Relaxed structures: P-4m2 InGaP2(001) [zincblende (100)] on C2/m Al2O3(100)

2 cells of InGaP2(001) on 2 of Al2O3(100), with [110] along [001]; the film is strained by +3.0% and −0.4% in the plane and −1.2% along its normal. The learned potential PET-MAD placed the film on the substrate, for up to three pairs of terminations. DFT then relaxed up to 6 Å on each side of the interface, with the rest of the substrate held and the rest of the film rigid, and the same atoms of each slab alone.

The interface (32 Al, 8 Ga, 8 In, 48 O and 16 P atoms), relaxed in r2SCAN+rVV10:
112
Lattice="0 5.6097 0 -5.8057 0 0 0 0 57.6" pbc="T T F"
O -4.354 1.139 6.896
O -1.451 1.139 6.896
O -4.355 4.311 6.921
O -1.452 4.311 6.921
Al -2.902 5.534 7.155
Al 0 5.534 7.155
Al -4.354 2.719 7.735
Al -1.451 2.719 7.735
O -5.805 2.703 8.75
O -2.902 2.703 8.75
O -5.805 5.559 8.974
O -2.902 5.559 8.974
Al -4.354 5.522 9.94
Al -1.451 5.522 9.94
Al -5.805 2.798 10.632
Al -2.902 2.798 10.632
O -4.354 3.965 10.724
O -1.451 3.965 10.724
O -4.353 1.454 10.829
O -1.451 1.454 10.829
O -2.903 2.636 12.578
O 0 2.636 12.578
O -2.903 0.106 12.706
O 0 0.106 12.706
Al -4.354 1.284 12.748
Al -1.451 1.284 12.748
Al -2.903 4.162 13.516
Al 0 4.162 13.516
O -4.354 4.113 14.497
O -1.451 4.113 14.497
O -4.354 1.406 14.606
O -1.451 1.406 14.606
Al -2.903 1.357 15.588
Al 0 1.357 15.588
Al -4.354 4.235 16.356
Al -1.451 4.235 16.356
O -2.903 5.413 16.398
O 0 5.413 16.398
O -2.903 2.883 16.526
O 0 2.883 16.526
O -4.354 4.061 18.279
O -1.451 4.061 18.279
O -4.354 1.531 18.407
O -1.451 1.531 18.407
Al -2.903 2.709 18.449
Al 0 2.709 18.449
Al -4.354 5.587 19.217
Al -1.451 5.587 19.217
O -2.903 5.538 20.199
O 0 5.538 20.199
O -2.903 2.831 20.308
O 0 2.831 20.308
Al -4.354 2.782 21.29
Al -1.451 2.782 21.29
Al -2.903 0.05 22.058
Al 0 0.05 22.058
O -4.354 1.228 22.1
O -1.451 1.228 22.1
O -4.354 4.308 22.228
O -1.451 4.308 22.228
O -5.799 5.487 23.987
O -2.908 5.485 23.978
O -5.798 2.964 24.117
O -2.908 2.967 24.106
Al -4.354 4.143 24.171
Al -1.45 4.135 24.164
Al -5.785 1.408 24.917
Al -2.924 1.407 24.893
O -1.464 1.358 25.837
O -4.342 1.359 25.913
O -1.456 4.253 26.029
O -4.345 4.26 26.053
Al -2.891 4.176 27.03
Al -0.007 4.26 27.04
Al -1.414 1.454 27.631
Al -4.402 1.455 27.821
O -2.884 2.598 27.84
O -0.018 2.672 27.801
O -0.034 0.207 27.882
O -2.865 0.098 28.017
Ga -2.854 5.398 30.089
P -4.406 1.34 30.526
P -1.3 3.881 30.546
In -2.896 2.688 32.142
In -0.03 5.463 32.1
P -1.456 1.262 33.657
P -4.372 4.081 33.651
Ga -0.008 2.668 34.942
Ga -2.911 5.473 34.942
P -4.362 1.266 36.232
P -1.46 4.071 36.232
In -2.911 2.668 37.762
In -0.008 5.473 37.762
P -1.46 1.266 39.291
P -4.362 4.071 39.291
Ga -0.008 2.668 40.582
Ga -2.911 5.473 40.582
P -4.362 1.266 41.872
P -1.46 4.071 41.872
In -2.911 2.668 43.401
In -0.008 5.473 43.401
P -1.46 1.266 44.931
P -4.362 4.071 44.931
Ga -0.008 2.668 46.221
Ga -2.911 5.473 46.221
P -4.355 1.267 47.502
P -1.467 4.068 47.502
In -0.011 5.477 49.024
In -2.912 2.673 49.053
P -1.57 1.143 50.658
Ga -0.002 2.671 50.737
P -4.248 4.207 50.658

The strained slab of P-4m2 InGaP2(001) [zincblende (100)] alone (8 Ga, 8 In and 16 P atoms), relaxed in r2SCAN+rVV10:
32
Lattice="0 5.6097 0 -5.8057 0 0 0 0 33.6" pbc="T T F"
Ga -2.914 5.461 6.645
P -4.472 1.388 6.721
P -1.349 3.932 6.723
In -0.01 5.465 8.326
In -2.912 2.66 8.357
P -1.456 1.253 9.88
P -4.375 4.062 9.88
Ga -0.011 2.655 11.16
Ga -2.914 5.46 11.16
P -4.365 1.253 12.451
P -1.463 4.058 12.451
In -2.914 2.655 13.98
In -0.011 5.46 13.98
P -1.463 1.253 15.509
P -4.365 4.058 15.509
Ga -0.011 2.655 16.8
Ga -2.914 5.46 16.8
P -4.365 1.253 18.09
P -1.463 4.058 18.09
In -2.914 2.655 19.62
In -0.011 5.46 19.62
P -1.463 1.253 21.149
P -4.365 4.058 21.149
Ga -0.011 2.655 22.44
Ga -2.914 5.46 22.44
P -4.358 1.254 23.721
P -1.47 4.055 23.72
In -0.014 5.464 25.243
In -2.915 2.66 25.271
P -1.573 1.13 26.876
P -4.251 4.194 26.877
Ga -0.005 2.658 26.955

The interface (32 Al, 8 Ga, 8 In, 48 O and 16 P atoms), relaxed in r2SCAN+rVV10:
112
Lattice="0 5.6097 0 -5.8057 0 0 0 0 57.6" pbc="T T F"
O -4.354 1.139 6.88
O -1.451 1.139 6.88
O -4.355 4.311 6.905
O -1.452 4.311 6.905
Al -2.902 5.534 7.139
Al 0 5.534 7.139
Al -4.354 2.719 7.719
Al -1.451 2.719 7.719
O -5.805 2.703 8.734
O -2.902 2.703 8.734
O -5.805 5.559 8.958
O -2.902 5.559 8.958
Al -4.354 5.522 9.924
Al -1.451 5.522 9.924
Al -5.805 2.798 10.616
Al -2.902 2.798 10.616
O -4.354 3.965 10.708
O -1.451 3.965 10.708
O -4.353 1.454 10.814
O -1.451 1.454 10.814
O -2.903 2.636 12.562
O 0 2.636 12.562
O -2.903 0.106 12.69
O 0 0.106 12.69
Al -4.354 1.284 12.732
Al -1.451 1.284 12.732
Al -2.903 4.162 13.5
Al 0 4.162 13.5
O -4.354 4.113 14.481
O -1.451 4.113 14.481
O -4.354 1.406 14.59
O -1.451 1.406 14.59
Al -2.903 1.357 15.572
Al 0 1.357 15.572
Al -4.354 4.235 16.34
Al -1.451 4.235 16.34
O -2.903 5.413 16.382
O 0 5.413 16.382
O -2.903 2.883 16.51
O 0 2.883 16.51
O -4.354 4.061 18.263
O -1.451 4.061 18.263
O -4.354 1.531 18.392
O -1.451 1.531 18.392
Al -2.903 2.709 18.433
Al 0 2.709 18.433
Al -4.354 5.587 19.201
Al -1.451 5.587 19.201
O -2.903 5.538 20.183
O 0 5.538 20.183
O -2.903 2.831 20.292
O 0 2.831 20.292
Al -4.354 2.782 21.274
Al -1.451 2.782 21.274
Al -2.903 0.05 22.042
Al 0 0.05 22.042
O -4.354 1.228 22.084
O -1.451 1.228 22.084
O -4.354 4.308 22.212
O -1.451 4.308 22.212
O -5.801 5.487 23.972
O -2.908 5.485 23.966
O -5.8 2.964 24.096
O -2.909 2.968 24.092
Al -1.45 4.135 24.146
Al -4.356 4.142 24.151
Al -5.789 1.41 24.896
Al -2.921 1.408 24.878
O -1.462 1.365 25.827
O -4.345 1.364 25.892
O -1.452 4.246 26.016
O -4.354 4.254 26.033
Al -2.896 4.185 27.004
Al -0.006 4.248 27.032
Al -1.423 1.447 27.626
Al -4.393 1.439 27.785
O -0.013 2.66 27.804
O -0.031 0.196 27.886
O -2.893 2.618 27.851
O -2.869 0.122 27.955
In -2.828 5.233 30.258
P -4.488 1.308 30.702
P -1.155 3.605 30.774
Ga -2.846 2.495 32.117
Ga -5.772 5.286 32.078
P -1.411 1.069 33.409
P -4.306 3.908 33.405
In -5.759 2.486 34.935
In -2.857 5.291 34.935
P -4.308 1.084 36.464
P -1.405 3.889 36.464
Ga -2.857 2.486 37.755
Ga -5.759 5.291 37.755
P -1.405 1.084 39.046
P -4.308 3.889 39.046
In -5.759 2.486 40.575
In -2.857 5.291 40.575
P -4.308 1.084 42.104
P -1.405 3.889 42.104
Ga -2.857 2.486 43.395
Ga -5.759 5.291 43.395
P -1.405 1.084 44.685
P -4.308 3.889 44.685
In -5.759 2.486 46.215
In -2.857 5.291 46.215
P -4.31 1.098 47.74
P -1.397 3.876 47.739
Ga -5.761 5.297 49.045
Ga -2.856 2.49 49.067
P -1.637 0.843 50.432
P -4.068 4.148 50.433
In -5.752 2.493 50.744

The strained slab of P-4m2 InGaP2(001) [zincblende (100)] alone (8 Ga, 8 In and 16 P atoms), relaxed in r2SCAN+rVV10:
32
Lattice="0 5.6097 0 -5.8057 0 0 0 0 33.6" pbc="T T F"
In -2.867 5.277 6.589
P -4.549 1.319 6.941
P -1.186 3.626 6.94
Ga -2.866 2.473 8.328
Ga -5.77 5.277 8.305
P -1.417 1.061 9.633
P -4.317 3.883 9.632
In -5.77 2.473 11.161
In -2.868 5.278 11.161
P -4.319 1.07 12.691
P -1.416 3.875 12.691
Ga -2.868 2.473 13.981
Ga -5.77 5.278 13.981
P -1.416 1.07 15.272
P -4.319 3.875 15.272
In -5.77 2.473 16.801
In -2.868 5.278 16.801
P -4.319 1.07 18.33
P -1.416 3.875 18.33
Ga -2.868 2.473 19.621
Ga -5.77 5.278 19.621
P -1.416 1.07 20.911
P -4.319 3.875 20.911
In -5.77 2.473 22.441
In -2.868 5.278 22.441
P -4.321 1.085 23.966
P -1.408 3.862 23.965
Ga -2.867 2.476 25.293
Ga -5.772 5.283 25.271
P -1.648 0.829 26.658
P -4.079 4.134 26.659
In -5.763 2.479 26.97
